Relaxed structures from a DFT study of B on Sc's site in ScAl7N8 (Cm)

They can include metastable forms and reference structures, such as a clean host or a free molecule. Learned potentials proposed many of the starting structures, and made any amorphous part.

A periodic cell (Al28BN32Sc3), relaxed in r2SCAN:
64
Lattice="-5.0116 6.3218 5.4805 5.0116 6.3218 -5.4805 -5.0257 6.3218 -5.484" pbc="T T T"
Al 0.02 11.116 -8.282
N -0.623 9.542 -7.461
Al -2.515 9.505 -7.341
Al -2.464 12.644 -7.306
N -0.542 12.644 -7.276
Al -2.515 15.783 -7.341
B -4.962 6.322 -5.469
N -3.293 6.322 -5.479
Al 0.001 6.322 -5.464
N 1.903 6.323 -5.465
Al -4.982 9.395 -5.477
N -3.029 9.492 -5.474
Sc -0.04 9.501 -5.474
N 2.062 9.451 -5.465
N -2.985 12.644 -5.478
N -3.029 15.796 -5.474
Al -4.982 15.893 -5.477
N -5.49 7.686 -4.675
N -5.49 17.602 -4.675
Al 2.604 7.849 -4.583
Al -2.564 7.86 -4.559
N -0.667 7.8 -4.525
N -5.595 10.897 -4.495
Al -2.481 11.087 -4.516
Al -2.481 14.201 -4.516
N -5.595 14.391 -4.495
N -0.585 11.179 -4.41
Al 0.017 4.762 -2.765
N 1.948 4.765 -2.767
Al -4.992 7.85 -2.802
Al 0.017 7.883 -2.765
N 1.948 7.879 -2.767
N -3.091 4.733 -2.722
N -3.091 7.911 -2.723
Al -4.997 11.038 -2.72
N -3.067 11.078 -2.693
Al -4.997 14.25 -2.72
N -3.067 14.21 -2.693
Al 0.031 11.107 -2.628
N -5.635 9.425 -1.981
N -0.612 6.322 -1.934
Al -2.45 3.165 -1.822
N -0.53 3.174 -1.825
Al -2.504 6.322 -1.842
Al -2.45 9.479 -1.822
N -0.53 9.47 -1.825
Al -7.558 12.644 -1.788
N -5.619 12.644 -1.815
Al -2.443 12.644 -1.756
N -0.498 12.644 -1.562
N -3.004 6.322 0.033
Sc -0.041 6.322 0.026
Sc -5.052 9.465 0.006
N -2.949 9.516 0.015
Al -4.975 6.322 0.061
Al -7.576 11.107 0.921
Al -2.407 11.118 0.897
Al -2.462 4.699 0.962
Al -2.462 7.945 0.961
N -5.678 11.166 0.955
N -5.596 7.788 1.07
N -3.079 4.745 2.771
N -3.079 7.899 2.771
Al -4.98 7.859 2.853

A periodic cell (Al28BN32Sc3, charge +2), relaxed in r2SCAN:
64
Lattice="-5.0116 6.3218 5.4805 5.0116 6.3218 -5.4805 -5.0257 6.3218 -5.484" pbc="T T T"
B -0.226 12.644 -10.721
Al 0.016 11.142 -8.222
N -0.626 9.581 -7.434
Al -2.5 9.54 -7.348
Al -2.477 12.644 -7.297
Al -2.5 15.748 -7.348
N -0.552 12.644 -7.226
N 1.865 6.322 -5.465
Al -4.984 9.388 -5.496
N 2.047 9.437 -5.496
N -3.039 9.51 -5.492
Sc -0.048 9.52 -5.451
N -2.965 12.644 -5.464
N -3.039 15.778 -5.493
Al -4.984 15.9 -5.495
Al -0.05 6.322 -5.393
N -5.55 7.669 -4.604
Al -2.586 7.922 -4.588
Al 2.537 7.859 -4.575
N -5.55 17.619 -4.605
N -0.706 7.804 -4.525
N -5.6 10.873 -4.546
Al -2.465 11.099 -4.504
Al -2.465 14.189 -4.504
N -5.6 14.415 -4.546
N -0.558 11.196 -4.319
N -3.101 4.739 -2.76
Al -0.003 4.76 -2.75
N 1.92 4.772 -2.769
N -3.101 7.905 -2.76
Al -0.003 7.885 -2.75
N 1.92 7.872 -2.769
Al -5.048 10.922 -2.792
Al -5.048 14.366 -2.792
Al -4.995 7.824 -2.741
N -3.131 11.038 -2.728
N -3.131 14.25 -2.728
Al 0.196 11.056 -2.594
N -5.638 9.385 -1.953
Al -7.392 12.644 -1.96
Al -2.508 6.322 -1.863
N -0.623 6.322 -1.935
N -5.435 12.644 -1.859
N -0.529 3.14 -1.823
Al -2.454 3.154 -1.843
Al -2.454 9.491 -1.843
N -0.529 9.504 -1.824
Al -3.241 12.644 -1.827
N -8.221 12.644 -0.24
N -3 6.322 0.01
Sc -0.023 6.322 0.013
Sc -5.059 9.446 0.03
N -2.964 9.53 -0.016
Al -4.96 6.322 0.104
Al -2.448 4.686 0.891
Al -2.448 7.958 0.891
Al -7.598 11.044 0.892
Al -2.475 11.108 0.906
N -5.718 11.163 0.955
N -5.57 7.77 1.162
N -2.95 4.718 2.715
N -2.95 7.926 2.715
Al -4.816 7.91 2.886
N -4.702 6.322 4.305

A periodic cell (Al28BN32Sc3, charge -2), relaxed in r2SCAN:
64
Lattice="-5.0116 6.3218 5.4805 5.0116 6.3218 -5.4805 -5.0257 6.3218 -5.484" pbc="T T T"
Al 0.03 11.08 -8.288
N -0.592 9.473 -7.52
Al -2.472 9.477 -7.371
Al -2.44 12.644 -7.323
N -0.521 12.643 -7.31
B -4.966 6.321 -5.451
N -3.311 6.321 -5.45
N 1.898 6.321 -5.459
Al -4.965 9.367 -5.512
N 2.018 9.429 -5.485
N -3 9.478 -5.487
Sc -0.07 9.459 -5.522
N -2.905 12.643 -5.517
N -3 15.809 -5.487
Al -4.965 15.919 -5.513
Al -0.014 6.322 -5.385
Sc -5.015 12.643 -5.272
N -5.496 7.682 -4.685
N -5.496 17.604 -4.685
Al 2.596 7.853 -4.594
N -5.665 10.767 -4.566
N -5.665 14.519 -4.567
N -0.659 7.809 -4.459
Al -2.549 7.859 -4.54
Al -2.469 11.1 -4.514
Al -2.469 14.186 -4.514
N -0.567 11.171 -4.446
Al -4.954 11.297 -2.867
Al -4.954 13.99 -2.867
N 1.971 4.757 -2.77
Al -4.981 7.884 -2.808
N 1.972 7.887 -2.77
N -3.081 4.739 -2.713
Al 0.033 4.768 -2.714
N -3.081 7.905 -2.713
Al 0.033 7.875 -2.714
N -2.983 11.055 -2.68
Al 0.026 11.103 -2.654
N -2.983 14.232 -2.68
N -5.603 9.492 -2.039
N -0.591 6.321 -1.901
Al -7.483 9.488 -1.891
Al -2.438 3.167 -1.818
N -0.514 3.159 -1.838
Al -2.465 6.321 -1.826
Al -2.438 9.476 -1.817
N -0.513 9.484 -1.838
Al -7.576 12.643 -1.759
Al -2.442 12.644 -1.763
N -5.715 12.643 -1.609
N -0.489 12.643 -1.569
Al -4.974 6.322 0.033
N -3.017 6.322 0.029
Sc -5.082 9.506 -0.042
N -2.993 9.535 -0.004
Al -2.478 4.678 0.939
Al -2.478 7.965 0.939
Al -7.56 11.105 0.94
Al -2.416 11.111 0.886
N -5.578 7.794 1.035
N -5.671 11.156 1.022
N -3.09 4.755 2.759
Al -4.986 7.861 2.827
N -3.09 7.888 2.76

A periodic cell (Al28BN32Sc3, charge -1, atomic moments summing to 0.5 μB), relaxed in r2SCAN:
64
Lattice="-5.0116 6.3218 5.4805 5.0116 6.3218 -5.4805 -5.0257 6.3218 -5.484" pbc="T T T"
Al 0.022 11.1 -8.286
N -0.609 9.505 -7.491
Al -2.497 9.493 -7.359
Al -2.456 12.644 -7.318
N -0.535 12.644 -7.299
B -4.968 6.322 -5.468
N -3.301 6.322 -5.467
N 1.893 6.323 -5.467
Al -4.983 9.386 -5.498
N 2.029 9.437 -5.48
N -3.023 9.489 -5.483
Sc -0.063 9.479 -5.499
N -2.932 12.644 -5.504
N -3.023 15.799 -5.483
Al -4.983 15.902 -5.498
Al -0.015 6.322 -5.439
Sc -5.035 12.644 -5.346
N -5.499 7.687 -4.683
N -5.498 17.602 -4.684
Al -2.563 7.864 -4.552
Al 2.592 7.85 -4.592
N -0.669 7.801 -4.498
N -5.649 10.824 -4.528
Al -2.472 11.097 -4.519
Al -2.472 14.191 -4.519
N -5.649 14.464 -4.528
N -0.575 11.174 -4.429
N 1.956 4.761 -2.772
Al -4.989 7.866 -2.806
N 1.956 7.883 -2.772
Al -4.977 11.144 -2.794
Al -4.977 14.144 -2.794
N -3.089 4.737 -2.721
Al 0.019 4.77 -2.738
N -3.089 7.908 -2.72
Al 0.019 7.875 -2.739
N -3.03 11.067 -2.692
N -3.03 14.222 -2.692
Al 0.025 11.102 -2.642
N -5.62 9.462 -2.01
N -0.602 6.322 -1.914
Al -7.509 9.474 -1.879
Al -2.451 3.166 -1.823
N -0.53 3.167 -1.833
Al -2.483 6.322 -1.832
Al -2.451 9.478 -1.823
N -0.53 9.477 -1.833
Al -7.571 12.644 -1.782
Al -2.451 12.644 -1.761
N -5.668 12.644 -1.734
N -0.5 12.644 -1.571
Al -4.981 6.322 0.044
N -3.018 6.322 0.031
Sc -5.074 9.487 -0.019
N -2.983 9.529 0
Al -2.484 4.684 0.947
Al -2.484 7.96 0.946
Al -7.574 11.103 0.929
Al -2.42 11.116 0.888
N -5.68 11.165 0.982
N -5.586 7.793 1.052
N -3.091 4.749 2.764
Al -4.986 7.865 2.839
N -3.091 7.896 2.764

A periodic cell (Al28BN32Sc3, charge +2), relaxed in r2SCAN:
64
Lattice="-5.0116 6.3218 5.4805 5.0116 6.3218 -5.4805 -5.0257 6.3218 -5.484" pbc="T T T"
Al 0.06 11.177 -8.305
N -0.601 9.574 -7.574
Al -2.461 9.529 -7.442
Al -2.487 12.675 -7.305
N -0.551 12.709 -7.316
Al -4.78 9.445 -5.702
B -4.79 18.562 -5.719
N -2.926 9.491 -5.533
Sc -0.175 9.496 -5.534
N 1.895 9.509 -5.536
N -3.045 12.612 -5.47
Al -4.977 15.806 -5.49
Al 0.03 6.36 -5.45
N 1.963 6.417 -5.431
N -3.056 15.79 -5.422
N -5.45 17.609 -4.734
N -0.684 7.793 -4.492
Al -2.563 7.851 -4.535
Al 2.469 8.04 -4.533
Al -2.454 11.105 -4.499
Al -2.495 14.182 -4.515
N -5.564 14.298 -4.523
N -0.574 11.185 -4.427
N -5.724 8.75 -4.311
N -5.697 10.456 -4.348
Al 0.032 4.813 -2.773
N 1.961 4.8 -2.789
N -3.071 4.771 -2.728
N -3.11 7.936 -2.713
Al 0.01 7.891 -2.723
N 1.924 7.928 -2.716
N -3.066 11.088 -2.682
Al 0.043 11.055 -2.667
N -3.036 14.21 -2.687
Al -4.952 14.259 -2.746
Al -4.999 8.039 -2.633
Al -4.973 11.009 -2.573
N -0.521 3.179 -1.891
N -0.6 6.327 -1.862
Al -2.479 3.187 -1.834
Al -2.501 6.336 -1.833
Al -7.525 9.484 -1.771
Al -2.433 9.495 -1.802
N -0.536 9.475 -1.821
Al -7.517 12.657 -1.84
N -5.59 12.668 -1.826
N -5.633 9.517 -1.718
Al -2.449 12.666 -1.735
N -0.455 12.603 -1.552
Al -4.966 6.329 0.041
N -2.97 6.307 0.048
N -2.881 9.537 0.042
N -8.328 12.613 -0.033
Sc -0.102 6.18 0.09
Sc -4.988 9.483 0.178
Al -7.547 11.079 0.944
Al -2.39 11.175 0.886
Al -2.612 4.65 0.967
Al -2.428 7.935 0.952
N -5.67 11.229 0.972
N -5.615 7.739 1.08
N -3.076 4.741 2.791
Al -4.958 7.833 2.822
N -3.065 7.907 2.75

A periodic cell (Al56BN64Sc7), relaxed in r2SCAN:
128
Lattice="-10.0372 -6.3218 -0.0035 10.0372 -6.3218 0.0035 0.0141 -6.3218 10.9645" pbc="T T T"
Al 0.033 -9.58 0.002
Sc -5.025 -9.479 0.012
N -2.932 -9.517 0.011
N 1.972 -9.492 0.009
Sc 5.012 -9.487 0.015
B -9.974 -6.322 0.01
N -8.301 -6.322 0.003
Al -4.985 -6.322 0.029
N -3.022 -6.322 0.023
Sc -0.035 -6.322 0.014
N 2.036 -6.322 0.001
Al 5.011 -6.322 0.027
N 6.924 -6.322 0.016
N 1.972 -3.152 0.009
N -2.932 -3.127 0.011
Al 0.033 -3.064 0.003
N -0.473 -11.278 0.809
N -0.473 -1.365 0.808
Al -2.414 -11.123 0.899
Al 2.464 -11.108 0.923
Al -7.573 -7.858 0.92
Al -2.455 -7.943 0.945
Al 2.525 -7.898 0.943
Al 7.623 -7.843 0.903
Al -2.455 -4.701 0.945
Al 2.525 -4.746 0.944
N -0.572 -8.065 0.974
N -5.666 -7.79 0.967
N 4.405 -7.816 0.986
N -5.666 -4.854 0.966
N 4.405 -4.828 0.986
N -0.572 -4.579 0.975
N -3.061 -11.087 2.721
Al 0.033 -11.112 2.674
Al -10.004 -7.854 2.671
N -8.104 -7.91 2.749
Al -5.011 -7.881 2.728
N -3.091 -7.892 2.745
Al 0.032 -7.942 2.739
Al 5.054 -7.88 2.734
N 6.976 -7.88 2.724
Al -5.011 -4.764 2.728
N -3.091 -4.753 2.745
Al 5.054 -4.764 2.734
Al 0.032 -4.702 2.739
N 1.933 -11.055 2.752
N 1.933 -7.917 2.761
N 1.933 -4.727 2.762
N -0.626 -9.533 3.488
N -5.646 -6.322 3.542
N 4.395 -6.322 3.541
N -0.625 -3.11 3.488
Al 2.507 -12.644 3.641
Al -2.512 -9.496 3.618
Al 7.526 -9.471 3.621
Al 2.506 -6.322 3.643
Al -2.439 -12.644 3.651
N -0.526 -12.643 3.661
Al -7.467 -9.478 3.652
N -5.54 -9.484 3.654
Al 2.571 -9.488 3.655
N 4.498 -9.482 3.657
Al -2.447 -6.322 3.652
N -0.524 -6.322 3.662
N -2.957 -12.644 5.477
Al 0.04 -12.644 5.504
N 1.995 -12.644 5.499
Sc 5.019 -12.644 5.48
N -7.99 -9.484 5.478
Al -4.973 -9.477 5.506
N -3.007 -9.479 5.495
Sc -0.032 -9.468 5.469
N 2.048 -9.481 5.481
Al 5.065 -9.488 5.509
N 7.03 -9.487 5.498
Sc 10.005 -9.498 5.472
N -2.943 -6.322 5.482
Al 0.042 -6.322 5.538
N 1.992 -6.322 5.505
Sc 5.002 -6.322 5.484
Al -2.462 -14.206 6.43
Al 2.555 -14.243 6.428
Al -2.462 -11.082 6.431
Al -7.49 -11.045 6.435
Al 2.555 -11.044 6.428
Al -2.453 -7.876 6.447
Al 2.548 -7.92 6.438
N -0.575 -14.137 6.466
N -0.575 -11.15 6.466
Al 7.585 -11.089 6.451
N -5.6 -10.962 6.472
N 4.447 -10.968 6.479
N -5.59 -7.997 6.475
N 4.438 -8.003 6.475
N -0.566 -7.788 6.546
N -0.566 -4.856 6.546
N -3.087 -14.237 8.244
Al 0.037 -14.212 8.233
N 1.943 -14.212 8.236
N -8.089 -11.075 8.249
N -3.087 -11.05 8.244
Al 0.037 -11.075 8.233
N 1.943 -11.076 8.236
Al 5.07 -11.057 8.243
Al -5.005 -11.048 8.242
Al -4.967 -7.908 8.24
Al 5.032 -7.917 8.245
Al -9.99 -11.107 8.329
N 6.994 -11.073 8.266
N -3.043 -7.891 8.262
Al 0.048 -7.858 8.332
N 1.948 -7.891 8.252
N -0.617 -12.644 9.033
N -5.628 -9.471 9.039
N 4.409 -9.493 9.043
Al -2.429 -15.806 9.144
N -0.52 -15.803 9.144
Al 2.521 -15.799 9.126
Al -2.501 -12.643 9.122
Al 2.572 -12.644 9.139
N 4.484 -12.643 9.143
Al -2.429 -9.48 9.143
N -0.52 -9.485 9.144
Al 2.52 -9.489 9.126
Al -7.534 -12.644 9.181
N -5.586 -12.643 9.174
Al 7.601 -12.643 9.211
N -0.488 -6.322 9.396

A periodic cell (Al56BN64Sc7, charge +2), relaxed in r2SCAN:
128
Lattice="-10.0372 -6.3218 -0.0035 10.0372 -6.3218 0.0035 0.0141 -6.3218 10.9645" pbc="T T T"
N 1.955 -6.374 0.008
Al -4.976 -6.333 0.024
N -2.98 -6.347 0.043
Al 5.044 -6.309 0.035
Sc -5.002 -3.173 0.004
N -2.902 -3.118 0.017
Sc -0.113 -6.484 0.089
N 6.994 -6.238 0.057
N -0.423 -1.382 0.73
Al 2.478 -11.12 0.922
Al -7.557 -7.895 0.941
Al 2.568 -7.906 0.944
Al 7.63 -7.817 0.888
Al 2.5 -4.794 0.943
Al -2.441 -4.704 0.942
N -0.546 -4.663 0.933
Al -2.57 -10.937 0.954
Al -2.623 -7.996 0.968
N -5.674 -7.776 0.977
N 4.435 -7.816 0.972
N -5.671 -4.869 0.95
N 4.382 -4.855 0.998
N -0.7 -8.506 1.114
N -0.726 -10.249 1.161
Al 0.049 -14.138 2.654
N 1.906 -11.03 2.73
N -8.108 -7.9 2.742
N 1.918 -7.927 2.742
Al 5.074 -7.873 2.726
N 7.001 -7.855 2.702
Al -5.007 -4.761 2.72
N -3.088 -4.745 2.727
Al 0.037 -4.7 2.719
N -3.109 -11.034 2.77
Al 0.021 -10.921 2.831
Al -5.05 -7.878 2.753
N -3.129 -7.893 2.775
N 1.926 -4.73 2.756
Al 5.012 -4.749 2.755
Al 0.036 -7.977 2.875
N -0.621 -3.087 3.425
N -5.667 -6.302 3.537
N 4.388 -6.332 3.536
Al -2.451 -12.61 3.635
N -0.535 -12.575 3.593
Al 2.493 -12.628 3.634
N 4.514 -9.475 3.639
Al 7.529 -9.457 3.596
Al -2.466 -6.313 3.645
N -0.539 -6.315 3.625
Al 2.508 -6.325 3.634
Al -7.485 -9.478 3.654
N -5.571 -9.475 3.673
Al -2.548 -9.464 3.713
Al 2.598 -9.481 3.656
N -0.653 -9.445 3.738
Sc -0.048 -3.173 5.431
N -2.944 -12.635 5.461
Al 0.03 -12.631 5.483
N 1.98 -12.639 5.481
N -8.008 -9.483 5.473
Al -5.003 -9.479 5.531
N 2.087 -9.492 5.479
Al 5.077 -9.489 5.497
N 7.047 -9.49 5.475
Sc -5.014 -6.33 5.467
N -2.938 -6.323 5.473
Al 0.038 -6.326 5.525
N 1.983 -6.335 5.485
Sc 5.02 -6.315 5.47
N -3.055 -9.471 5.555
Sc 0.019 -9.473 5.627
Al -2.463 -14.204 6.402
Al 2.547 -14.236 6.411
N -0.573 -14.133 6.433
Al -7.496 -11.053 6.405
Al -2.472 -11.083 6.441
Al 2.58 -11.063 6.423
Al 7.586 -11.092 6.435
Al 2.58 -7.922 6.414
N -0.592 -11.191 6.508
N -5.614 -10.977 6.476
N 4.469 -10.978 6.467
N -5.603 -7.986 6.486
N 4.459 -7.996 6.456
Al -2.468 -7.867 6.462
N -0.561 -4.856 6.519
N -0.586 -7.757 6.563
N -3.073 -14.233 8.219
Al 0.05 -14.217 8.183
N 1.949 -14.227 8.227
N -8.074 -11.083 8.233
Al -4.981 -11.06 8.23
N 1.944 -11.105 8.231
Al 5.077 -11.071 8.233
Al -4.956 -7.898 8.241
N 1.955 -7.902 8.228
Al 5.049 -7.927 8.222
Al -9.963 -11.123 8.268
N -3.069 -11.069 8.264
Al 0.045 -11.127 8.259
N 7.014 -11.086 8.259
N -3.031 -7.879 8.29
Al 0.064 -7.902 8.291
N -5.581 -9.479 9.026
N 4.395 -9.5 8.988
Al -2.475 -15.803 9.126
N -0.536 -15.82 9.076
Al 2.595 -15.807 9.062
Al -7.49 -12.655 9.119
Al -2.492 -12.664 9.122
N -0.59 -12.694 9.101
Al 2.565 -12.664 9.148
Al -2.423 -9.486 9.142
N -0.505 -9.508 9.128
Al 2.52 -9.51 9.086
N -5.568 -12.656 9.17
N 4.488 -12.644 9.166
Al 7.6 -12.634 9.226
N -0.44 -6.361 9.407
Al 0.223 -15.864 10.742
B 0.248 -6.738 10.717
N -3.097 -15.783 10.909
N 2.059 -15.831 10.921
N -8.316 -12.697 10.922
Al 0.077 -9.487 10.93
Sc 4.881 -9.488 10.949
N 2.013 -9.499 10.96

A periodic cell (Al56BN64Sc7, charge -1, atomic moments summing to 0.5 μB), relaxed in r2SCAN:
128
Lattice="-10.0372 -6.3218 -0.0035 10.0372 -6.3218 0.0035 0.0141 -6.3218 10.9645" pbc="T T T"
N -2.961 -9.529 0.004
N 1.98 -9.491 0.013
Sc 4.994 -9.485 0.019
B -9.974 -6.322 0.019
N -8.297 -6.322 0.007
Al -4.98 -6.322 0.034
N -3.031 -6.322 0.027
Al 5.009 -6.322 0.031
N 6.925 -6.322 0.02
N 1.98 -3.152 0.013
Sc 4.994 -3.158 0.019
N -2.961 -3.115 0.004
Sc -0.001 -6.322 0.134
N -0.47 -11.284 0.808
N -0.47 -1.359 0.807
Al -2.414 -11.121 0.899
Al 2.464 -11.105 0.931
N -0.617 -8.141 0.946
Al -2.465 -7.955 0.938
Al -7.573 -7.86 0.928
Al 7.623 -7.844 0.902
Al -2.465 -4.689 0.938
N -0.617 -4.504 0.946
Al 2.531 -7.883 0.955
N -5.667 -7.784 0.975
N 4.416 -7.815 0.997
N -5.668 -4.859 0.975
Al 2.531 -4.76 0.955
N 4.417 -4.828 0.997
Al -4.971 -11.08 2.738
N -3.046 -11.083 2.727
Al 0.034 -11.092 2.677
Al -10.003 -7.874 2.673
Al -5.008 -7.879 2.736
N -3.096 -7.888 2.747
Al 5.066 -7.886 2.742
N 6.992 -7.884 2.731
Al 0.058 -7.837 2.675
Al -5.008 -4.765 2.736
N -3.096 -4.756 2.746
Al 0.059 -4.807 2.676
N 1.937 -11.055 2.759
N -8.1 -7.91 2.755
N 1.973 -7.927 2.778
N 1.973 -4.717 2.778
N -0.6 -9.496 3.474
N -5.65 -6.322 3.546
N -0.599 -3.148 3.473
Al 2.504 -12.644 3.642
Al -2.482 -9.482 3.611
Al 7.556 -9.485 3.614
Al 2.525 -6.322 3.641
N 4.422 -6.322 3.552
Al -2.424 -12.644 3.654
N -0.514 -12.644 3.66
Al -7.459 -9.477 3.66
N -5.528 -9.479 3.666
Al 2.578 -9.489 3.664
N 4.509 -9.487 3.669
Al -2.455 -6.322 3.672
N -0.559 -6.322 3.752
Sc -5.016 -12.643 5.488
N -2.941 -12.644 5.482
Al 0.048 -12.644 5.507
N 2.006 -12.643 5.504
Sc 5.004 -12.643 5.49
N -7.983 -9.484 5.486
Al -4.959 -9.48 5.511
N -2.993 -9.474 5.495
Sc -0.028 -9.451 5.456
N 2.055 -9.481 5.489
Al 5.078 -9.486 5.514
N 7.044 -9.492 5.498
N -2.967 -6.322 5.503
N 2.005 -6.322 5.51
Sc -0.028 -3.193 5.456
Al 0.046 -6.322 5.562
Al -2.445 -14.21 6.433
Al 2.556 -14.247 6.435
Al -2.445 -11.077 6.433
Al -7.483 -11.045 6.438
Al 2.556 -11.04 6.435
Al 2.555 -7.92 6.441
N -0.56 -14.144 6.465
N -0.56 -11.144 6.465
Al 7.591 -11.094 6.457
N -5.591 -10.964 6.478
N 4.451 -10.961 6.484
N -5.586 -8.003 6.48
N 4.447 -8.001 6.481
Al -2.447 -7.872 6.454
N -0.564 -7.787 6.562
N -0.563 -4.856 6.562
Al -4.994 -14.238 8.247
N -3.077 -14.235 8.247
Al 0.04 -14.202 8.248
N 1.949 -14.214 8.239
N -3.077 -11.052 8.248
Al 0.041 -11.085 8.248
N 1.95 -11.073 8.239
Al 5.077 -11.057 8.246
Al -4.994 -11.048 8.247
Al -4.961 -7.907 8.242
Al -9.986 -11.106 8.333
N -8.083 -11.074 8.253
N 6.998 -11.074 8.268
N -3.039 -7.891 8.265
Al 0.052 -7.859 8.336
N 1.955 -7.891 8.257
N -5.626 -9.472 9.036
N 4.411 -9.493 9.039
Al -2.427 -15.809 9.149
N -0.518 -15.809 9.139
Al 2.523 -15.797 9.131
Al -2.469 -12.644 9.137
N -0.6 -12.644 9.053
Al 2.579 -12.643 9.138
N 4.496 -12.643 9.139
Al -2.427 -9.478 9.149
N -0.518 -9.478 9.139
Al 2.524 -9.49 9.131
Al -7.532 -12.643 9.185
N -5.586 -12.643 9.179
Al 7.602 -12.643 9.217
N -0.485 -6.322 9.398
N 2.102 -12.643 10.949
Al 0.048 -15.914 10.959
Al 0.049 -9.373 10.959

A periodic cell (Al56BN64Sc7, charge +2), relaxed in r2SCAN:
128
Lattice="-10.0372 -6.3218 -0.0035 10.0372 -6.3218 0.0035 0.0141 -6.3218 10.9645" pbc="T T T"
Al 0.014 -9.579 0.03
Sc -5.005 -9.464 0.018
N -2.912 -9.514 0.026
Al -4.963 -6.321 0.005
N -3.009 -6.321 0.029
Sc 0.003 -6.322 0.032
Sc -5.005 -3.179 0.017
N -2.912 -3.129 0.026
Al 0.014 -3.064 0.031
Al 4.926 -6.321 0.13
N 6.872 -6.322 0.058
B -0.228 -12.644 0.254
N -0.543 -11.301 0.892
Al -2.482 -11.108 0.944
Al 2.462 -11.064 0.891
Al -7.576 -7.902 0.887
Al 2.516 -7.911 0.95
Al 7.555 -7.857 0.947
N -5.687 -7.771 0.941
N -5.687 -4.871 0.94
N -0.543 -1.342 0.892
N -0.559 -8.061 0.992
Al -2.441 -7.93 0.959
N 4.392 -7.849 1.007
N 4.392 -4.793 1.007
Al -2.441 -4.713 0.959
Al 2.516 -4.732 0.95
N -0.56 -4.582 0.993
Al 0.018 -14.18 2.744
Al 0.018 -11.108 2.744
N 1.915 -11.066 2.707
N -8.122 -7.9 2.704
Al -5.016 -7.873 2.718
N -3.094 -7.887 2.749
Al -5.016 -4.77 2.717
N -3.094 -4.758 2.749
Al -4.995 -11.071 2.755
N -3.076 -11.084 2.754
Al 0.036 -7.936 2.765
N 1.932 -7.919 2.757
Al 5.042 -7.894 2.759
N 6.961 -7.883 2.758
Al 0.035 -4.707 2.765
N 1.932 -4.725 2.757
N -0.623 -9.523 3.518
N -5.654 -6.322 3.528
N 4.398 -6.322 3.541
N -0.623 -3.121 3.519
Al 2.503 -12.644 3.616
Al -7.472 -9.469 3.635
N -5.544 -9.468 3.648
Al -2.509 -9.484 3.633
Al 2.565 -9.497 3.639
Al 7.528 -9.482 3.637
Al 2.51 -6.322 3.637
Al -2.442 -12.644 3.679
N -0.532 -12.644 3.697
N 4.493 -9.497 3.652
Al -2.441 -6.322 3.67
N -0.516 -6.322 3.708
Sc -5.002 -12.644 5.473
N -2.929 -12.644 5.504
Al 0.046 -12.644 5.526
N 1.993 -12.644 5.476
N -8 -9.477 5.452
Al -4.947 -9.471 5.485
N -2.977 -9.459 5.51
N 2.037 -9.489 5.456
Al 5.09 -9.494 5.488
N 7.06 -9.507 5.513
Sc -0.04 -9.44 5.505
Sc -5.012 -6.322 5.46
N -2.928 -6.322 5.508
N 2.019 -6.322 5.501
Sc -0.04 -3.204 5.505
Al 0.073 -6.322 5.591
Al -2.437 -14.214 6.441
Al 2.541 -14.239 6.398
Al -2.437 -11.074 6.441
Al -7.438 -11.024 6.378
Al 2.541 -11.048 6.398
N 4.429 -10.966 6.443
N -5.608 -8 6.439
Al 2.599 -7.942 6.382
N -0.545 -14.147 6.489
N -0.545 -11.14 6.489
Al 7.607 -11.103 6.481
N -5.553 -10.952 6.453
N 4.484 -8.013 6.456
Al -2.431 -7.863 6.478
N -0.542 -7.761 6.655
N -0.541 -4.882 6.655
Al -4.951 -14.243 8.22
N 1.989 -14.206 8.238
N 1.989 -11.082 8.238
N -7.986 -11.047 8.189
Al -4.95 -11.044 8.22
Al 5.012 -10.969 8.182
Al -5.025 -7.997 8.179
N 2.052 -7.918 8.192
N -3.042 -14.248 8.256
Al 0.069 -14.209 8.251
Al 0.069 -11.078 8.251
N -3.042 -11.04 8.257
N 6.938 -11.043 8.264
N -3.099 -7.922 8.261
Al -9.835 -11.054 8.373
Al 0.202 -7.911 8.376
Al -7.392 -12.644 9.015
Al 2.553 -15.796 9.123
N -5.503 -12.643 9.13
Al -2.475 -12.644 9.132
N -0.585 -12.643 9.056
Al 2.616 -12.644 9.132
N 4.634 -12.644 9.143
N -5.614 -9.499 9.051
Al 2.552 -9.491 9.123
N 4.423 -9.466 9.055
Al -2.411 -15.815 9.157
N -0.496 -15.824 9.173
Al 6.813 -12.643 9.183
Al -2.411 -9.472 9.157
N -0.497 -9.463 9.173
N 0.305 -6.322 9.802
N -8.214 -12.644 10.732
N 1.961 -15.814 10.957
N 2.108 -12.643 10.952
N 1.96 -9.473 10.957
